Relaxed point defects in Ca2Pt3Si (R-3m)

Each is one defect in a periodic cell, named by the atoms that it adds and removes. Nearby atoms may have rearranged, and its site needn't be the most stable one. Unless it was free, the lattice is the bulk crystal's, which may come from another functional.

One Pt vacancy (Ca16Pt23Si8), relaxed in r2SCANh:
47
Lattice="-5.5782 3.2206 7.9401 -5.5782 -3.2206 -7.9401 0 -6.4411 7.9401" pbc="T T T"
Ca -5.62 -3.202 -3.49
Pt -4.176 -0.849 -2.053
Pt -6.96 -5.632 -1.998
Pt -6.96 -0.809 -1.972
Pt -4.176 -5.592 -1.917
Ca -5.62 -3.239 -0.48
Si -11.151 -0.007 0.016
Si -5.584 -0.007 0.016
Ca -2.789 -1.667 0.37
Ca -5.587 -6.455 0.495
Ca -8.367 -1.622 0.536
Pt -2.789 -6.441 1.985
Pt -9.752 -4.019 2.01
Pt -6.983 -4.019 2.01
Pt -4.177 -4.011 1.964
Pt -1.401 -4.011 1.964
Pt -5.578 -1.61 1.985
Pt 0 -1.61 1.985
Pt -9.755 0.79 2.006
Pt -6.979 0.79 2.006
Ca -2.789 -1.599 3.434
Ca -5.587 -6.427 3.475
Ca -8.367 -1.554 3.6
Si -8.367 -8.029 3.985
Si -2.789 -7.935 3.954
Si -5.572 -3.213 3.954
Si -0.006 -3.213 3.954
Ca -2.789 -4.798 4.442
Ca -8.367 -4.817 4.469
Ca -5.536 0.019 4.45
Pt -4.197 -2.412 5.942
Pt -6.981 2.372 5.887
Pt -5.578 -4.831 5.955
Pt 0 -4.831 5.955
Pt -6.981 -2.372 6.023
Pt -2.789 0 5.955
Pt -4.197 2.412 5.968
Ca -2.789 -4.844 7.441
Ca -8.367 -4.864 7.468
Ca -5.536 -0.019 7.46
Si -2.789 -1.633 7.926
Si -8.367 -1.726 7.956
Ca -5.569 -3.235 8.435
Pt -4.174 -5.643 9.9
Pt -1.405 -5.643 9.9
Pt -2.789 -3.221 9.925
Ca -5.569 -3.206 11.415
